Relaxed surfaces of HfSc2Se5 (C2/m)

Miller indices refer to the conventional cell with roughly a = 12.6 Å, b = 3.8 Å, c = 9.3 Å, beta = 119.6°. A slab's termination, or an adsorbate's site, needn't be the most stable one. Unless it was free, the lattice is the bulk crystal's, which may come from another functional.

A (100) slab (3 Hf, 6 Sc and 15 Se atoms), relaxed in r2SCAN+rVV10:
24
Lattice="3.7851 0 0 0 9.5033 0 0 0 30.3031" pbc="T T F"
Se 0 0.935 7.594
Se 1.893 4.143 8.511
Sc 1.893 9.135 8.879
Se 0 7.334 9.53
Hf 0 2.637 9.595
Sc 1.893 5.76 10.624
Se 1.893 1.215 10.875
Se 0 4.247 11.76
Se 1.893 7.146 13.003
Se 0 0.748 14.065
Sc 0 5.6 14.139
Se 1.893 3.98 15.152
Hf 1.893 8.731 15.152
Sc 0 2.36 16.164
Se 0 7.211 16.238
Se 1.893 0.814 17.3
Se 0 3.713 18.543
Se 1.893 6.745 19.428
Sc 1.893 2.2 19.68
Hf 0 5.322 20.708
Se 0 0.625 20.773
Sc 1.893 8.328 21.424
Se 1.893 3.817 21.792
Se 0 7.025 22.709

A (31-2) slab (4 Hf, 8 Sc and 20 Se atoms), relaxed in r2SCAN+rVV10:
32
Lattice="8.4259 0 0 -0.13 8.6266 0 0 0 23.385" pbc="T T F"
Se 0.823 6.343 7.01
Se 5.708 7.993 7.084
Se 4.188 4.335 7.6
Se 2.512 0.79 7.692
Sc 5.051 1.821 7.696
Se 7.64 2.459 7.656
Sc 3.253 6.831 7.699
Hf 8.183 8.489 7.812
Sc 4.248 4.303 10.205
Se 5.049 1.701 10.287
Hf 7.61 2.546 10.316
Se 3.293 6.804 10.327
Se 8.23 8.531 10.346
Sc 2.509 0.698 10.359
Se 1.703 3.243 10.45
Se 6.811 5.04 10.405
Se 4.172 4.192 12.935
Se 7.49 2.395 12.98
Sc 3.367 6.737 13.026
Se 5.941 7.53 13.039
Se 2.583 0.631 13.058
Hf 6.691 4.889 13.069
Se 0.827 5.734 13.098
Sc 1.627 3.132 13.18
Hf 5.988 7.573 15.573
Sc 2.622 0.604 15.686
Se 6.661 4.976 15.729
Sc 0.824 5.614 15.689
Se 3.363 6.645 15.693
Se 1.687 3.1 15.785
Se 0.037 8.069 16.301
Se 5.053 1.092 16.375

A (001) slab (2 Hf, 4 Sc and 10 Se atoms), relaxed in r2SCAN+rVV10 with the first 6 atoms held:
16
Lattice="3.7851 0 0 -1.8925 6.4961 0 0 0 29.3747" pbc="T T F"
Se 0 2.505 12.241
Sc 1.893 4.205 13.102
Se 0 5.981 13.8
Se 1.893 3.274 15.575
Hf 0 5.011 16.279
Se 0 0.251 16.983
Se 0 5.186 7.077
Hf 1.893 6.415 8.282
Se 1.893 1.774 8.887
Se 1.893 5.501 10.676
Sc 1.893 0.846 11.336
Se 0 3.98 18.69
Sc 1.893 5.741 19.543
Se 1.893 0.9 20.496
Sc 0 2.794 20.955
Se 1.893 4.312 21.868

A (110) slab (3 Hf, 6 Sc and 15 Se atoms), relaxed in r2SCAN+rVV10:
24
Lattice="6.7662 0 0 -1.9556 8.1958 0 0 0 26.4579" pbc="T T F"
Se 3.168 7.596 7.452
Sc 3.553 5.334 8.543
Se 4.951 3.05 8.764
Hf 5.388 0.629 9.657
Se 1.405 4.742 9.698
Se 4.727 6.519 10.478
Sc -0.781 4.093 11.017
Se 3.374 0.148 11.116
Se 0.02 1.652 11.683
Sc 2.427 5.906 11.82
Se 3.751 3.62 12.508
Hf 4.649 1.243 13.229
Se 0.288 5.341 13.229
Se 3.591 7.061 13.949
Sc 4.915 4.776 14.638
Se 2.511 0.833 14.775
Se 5.924 2.338 15.342
Sc 1.357 6.588 15.441
Se 2.615 4.162 15.98
Hf 3.91 1.856 16.801
Se -0.829 5.94 16.76
Se 2.391 7.631 17.694
Sc 3.788 5.348 17.915
Se 4.174 3.085 19.006

A (20-1) slab (4 Hf, 8 Sc and 20 Se atoms), relaxed in r2SCAN+rVV10:
32
Lattice="7.5701 0 0 1.8925 8.2106 0 0 0 27.7778" pbc="T T F"
Se 7.578 3.526 7.638
Se 1.882 0.365 8.843
Se 5.687 0.391 8.849
Sc 1.68 2.952 9.392
Sc 5.894 2.98 9.4
Se 1.897 5.569 10.176
Se 5.673 5.596 10.184
Hf 3.783 0.042 10.657
Hf 1.894 8.132 10.688
Se 3.784 2.652 11.077
Se 7.573 2.555 11.349
Sc 3.802 5.227 12.055
Sc 7.553 5.235 12.071
Se 3.791 7.834 12.517
Se 7.563 7.822 12.514
Se 1.895 4.684 13.883
Se 5.675 4.702 13.895
Se 3.779 1.552 15.261
Se 7.577 1.564 15.264
Sc 3.768 4.159 15.723
Sc 7.587 4.15 15.707
Se 7.567 6.831 16.429
Se 3.786 6.734 16.7
Hf 1.894 1.133 17.121
Hf 5.677 1.254 17.09
Se 1.897 3.79 17.594
Se 5.673 3.817 17.602
Sc 1.676 6.406 18.378
Sc 5.89 6.434 18.386
Se 3.795 0.811 18.935
Se 7.56 0.784 18.929
Se 7.562 5.86 20.14

A (20-3) slab (8 Hf, 16 Sc and 40 Se atoms), relaxed in r2SCAN+rVV10:
64
Lattice="7.5701 0 0 -1.8925 16.5774 0 0 0 27.6573" pbc="T T F"
Se 1.892 10.606 7.379
Se 5.678 10.576 7.385
Se 5.676 3.047 7.73
Se 1.893 3.054 7.733
Se 5.679 16.275 7.896
Hf -0.001 11.002 9.054
Hf 3.786 11.003 9.054
Sc 3.789 3.995 9.216
Sc -0.005 4.073 9.182
Sc 1.688 0.884 9.303
Sc 5.883 0.88 9.303
Se 1.894 5.651 10.309
Se 5.676 5.66 10.304
Se 1.892 12.26 10.542
Se 5.678 12.271 10.527
Se -0.003 8.989 10.63
Se 3.788 8.989 10.629
Se 3.786 1.951 10.75
Se -0.001 2.114 10.924
Se -0.006 15.406 11.024
Se 3.791 15.404 11.025
Sc 0.01 6.571 11.991
Sc 3.775 6.574 11.991
Sc 1.893 10.208 12.161
Sc 5.677 10.234 12.15
Hf 1.893 16.519 12.466
Hf 5.679 16.486 12.544
Se 1.893 7.779 13.479
Se 5.677 7.792 13.475
Se 0.002 4.56 13.684
Se 3.783 4.556 13.674
Se -0.002 11.125 13.829
Se 3.787 11.126 13.829
Se 1.894 1.118 13.983
Se 5.676 1.113 13.974
Se 1.892 14.472 14.179
Se 5.678 14.459 14.182
Hf 5.676 5.765 15.113
Hf 1.892 5.732 15.191
Sc 1.892 12.043 15.496
Sc 5.678 12.016 15.507
Sc 0.01 15.677 15.666
Sc 3.775 15.68 15.666
Se -0.006 6.846 16.632
Se 3.791 6.845 16.633
Se 5.678 3.559 16.733
Se 1.892 3.723 16.907
Se -0.002 13.261 17.028
Se 3.788 13.262 17.027
Se 1.893 9.991 17.116
Se 5.678 9.979 17.13
Se 3.784 0.022 17.348
Se 0.001 0.013 17.353
Sc 1.889 1.678 18.441
Sc -0.205 4.794 18.355
Sc 3.99 4.79 18.355
Sc 5.682 1.6 18.475
Hf -0.001 11.248 18.604
Hf 3.786 11.249 18.603
Se 5.676 5.976 19.761
Se 0.002 2.626 19.927
Se 3.784 2.62 19.924
Se 1.893 11.645 20.278
Se 5.677 11.675 20.272

A (31-4) slab (6 Hf, 12 Sc and 30 Se atoms), relaxed in r2SCAN+rVV10:
48
Lattice="8.6275 0 0 -3.5189 11.4393 0 0 0 26.4718" pbc="T T F"
Se 2.07 4.306 7.409
Se 2.825 10.675 7.783
Se 2.284 0.614 8.077
Sc 4.373 5.166 8.226
Se -1.683 5.576 8.175
Hf 8.562 0.002 8.654
Sc 0.873 6.298 8.702
Se 3.346 7.317 8.864
Se 7.931 2.233 9.584
Sc 1.966 2.717 9.551
Se 0.051 8.617 9.814
Hf 2.511 9.445 10.083
Se 4.45 3.565 10.208
Sc 6.943 4.551 10.63
Se 5.137 10.061 10.727
Se 0.915 5.107 10.992
Se 5.404 0.213 11.512
Se 6.196 6.702 11.945
Sc 7.957 0.898 11.991
Se 1.917 1.66 12.148
Hf 0.153 7.379 12.212
Se 2.669 8.129 12.46
Sc 4.411 2.498 12.68
Se 6.999 3.205 12.992
Se -0.608 9.58 13.48
Sc 1.979 10.287 13.792
Se 3.721 4.656 14.011
Hf 6.237 5.407 14.26
Se 4.474 11.125 14.324
Sc 1.953 0.448 14.481
Se 0.194 6.083 14.527
Se 4.505 1.133 14.96
Se 5.476 7.679 15.48
Se 1.254 2.724 15.745
Sc -0.553 8.234 15.842
Se 1.94 9.221 16.263
Hf 3.879 3.34 16.389
Se 6.34 4.169 16.658
Sc 4.425 10.068 16.921
Se -1.54 10.553 16.888
Se 3.045 5.468 17.608
Hf 1.348 1.344 17.818
Sc 5.517 6.488 17.769
Sc 2.018 7.619 18.246
Se -0.554 7.21 18.297
Se 7.626 0.732 18.395
Se 3.565 2.11 18.688
Se 4.32 8.48 19.062

A (40-1) slab (8 Hf, 16 Sc and 40 Se atoms), relaxed in r2SCAN+rVV10:
64
Lattice="7.5701 0 0 1.8925 16.5304 0 0 0 27.6934" pbc="T T F"
Se 1.88 1.085 7.504
Se 5.69 1.086 7.503
Se 7.571 4.482 7.61
Se 1.892 14.223 7.726
Se 5.678 14.258 7.738
Hf 3.786 0.051 9.019
Sc 1.678 3.277 9.014
Sc 5.892 3.277 9.014
Hf 1.892 16.486 8.997
Sc 3.801 13.459 9.388
Sc 7.555 13.458 9.388
Se 3.785 2.344 10.42
Se 7.57 2.149 10.648
Se 1.894 11.983 10.619
Se 5.677 11.983 10.627
Se 3.785 8.624 10.712
Se 7.57 8.629 10.717
Se 3.79 15.637 10.705
Se 7.566 15.636 10.706
Se 1.895 5.367 10.776
Se 5.676 5.368 10.776
Sc 3.78 10.842 12.16
Sc 7.575 10.836 12.158
Sc 3.785 4.284 12.348
Hf 1.896 7.561 12.259
Hf 5.674 7.563 12.26
Sc 7.57 4.295 12.375
Se 1.897 3.094 13.847
Se 5.673 3.094 13.847
Se 3.785 6.51 13.803
Se 7.57 6.506 13.8
Se 1.892 9.777 13.753
Se 5.678 9.781 13.751
Se 3.785 12.937 13.942
Se 7.57 12.94 13.94
Se 1.893 16.212 13.893
Se 5.678 16.207 13.89
Sc 3.785 1.903 15.345
Sc 7.57 1.892 15.318
Hf 3.788 15.155 15.433
Hf 7.567 15.156 15.434
Sc 1.888 11.881 15.535
Sc 5.683 11.876 15.533
Se 1.895 0.819 16.917
Se 5.676 0.82 16.918
Se 7.57 4.039 17.046
Se 1.897 7.082 16.988
Se 5.673 7.081 16.988
Se 1.893 14.088 16.977
Se 5.677 14.094 16.981
Se 3.786 10.734 17.067
Se 7.569 10.734 17.075
Se 3.785 3.844 17.273
Sc 1.908 9.26 18.305
Sc 5.662 9.259 18.306
Sc 1.678 2.91 18.68
Sc 5.892 2.911 18.68
Hf 3.785 6.136 18.674
Hf 7.571 6.231 18.697
Se 3.785 8.46 19.955
Se 7.571 8.494 19.968
Se 7.57 1.705 20.083
Se 1.88 5.101 20.19
Se 5.69 5.102 20.19

A (11-2) slab (4 Hf, 8 Sc and 20 Se atoms), relaxed in r2SCAN+rVV10:
32
Lattice="6.7662 0 0 0.1618 9.9811 0 0 0 26.2955" pbc="T T F"
Se 0.269 8.063 7.094
Se 1.787 1.478 7.79
Sc 5.217 6.836 8.345
Se 3.358 4.999 8.666
Hf 0.204 9.933 8.82
Sc 1.362 3.418 9.351
Se 4.56 8.907 9.627
Se 5.806 2.188 9.956
Se 6.689 5.769 10.231
Sc 4.522 4.368 10.959
Se 1.289 9.171 11.017
Se 2.388 2.843 11.682
Hf 5.822 7.856 11.739
Sc 0.209 1.395 12.259
Se 3.641 6.501 12.374
Se 4.801 0.017 13.016
Se 5.717 3.556 13.28
Se 0.272 7.054 13.922
Sc 3.543 2.179 14.036
Se 1.363 0.73 14.613
Hf 4.858 5.698 14.557
Se 2.624 4.383 15.278
Sc 6.158 9.187 15.336
Se 3.991 7.786 16.065
Se 4.712 1.386 16.339
Se 6.12 4.648 16.669
Sc 2.389 0.155 16.944
Hf 3.71 3.622 17.476
Se 0.556 8.556 17.629
Sc 5.463 6.718 17.951
Se 1.965 2.095 18.505
Se 3.644 5.491 19.202

A (31-3) slab (5 Hf, 10 Sc and 25 Se atoms), relaxed in r2SCAN+rVV10 with the first 15 atoms held:
40
Lattice="8.6275 0 0 2.6178 9.6331 0 0 0 26.2759" pbc="T T F"
Se 3.71 5.781 11.314
Hf 6.264 6.525 11.461
Se 8.817 7.269 11.609
Se 5.533 8.952 12.278
Sc 5.498 0.043 12.444
Se 8.023 0.932 12.656
Sc 1.921 1.82 12.868
Se 4.503 2.545 13.034
Se 1.22 4.227 13.703
Hf 3.773 4.971 13.85
Se 6.326 5.715 13.998
Se 3.042 7.398 14.667
Sc 5.624 8.123 14.833
Se 8.15 9.011 15.045
Sc 8.058 0.266 15.257
Se 8.196 2.673 7.438
Se 9.19 6.109 7.531
Se 4.332 4.039 7.855
Sc 1.739 3.904 8.107
Sc 6.864 4.877 8.17
Se 6.209 7.351 8.946
Se 2.563 8.837 9.022
Hf 8.81 8.068 9.224
Se 5.4 0.867 9.826
Sc 8.023 1.527 9.858
Se 1.891 2.542 10.287
Sc 4.445 3.367 10.443
Se 7.032 4.1 10.658
Se 1.97 1.042 15.434
Se 7.281 2.698 16.015
Hf 1.242 3.554 16.402
Se 3.814 4.146 16.433
Sc 3.204 6.597 17.106
Se 9.276 5.933 17.282
Se 5.667 7.467 17.426
Sc 8.108 8.363 17.591
Se 10.808 8.993 17.798
Hf 7.431 1.691 18.315
Se 0.982 2.743 18.918
Se 5.165 0.889 19.047
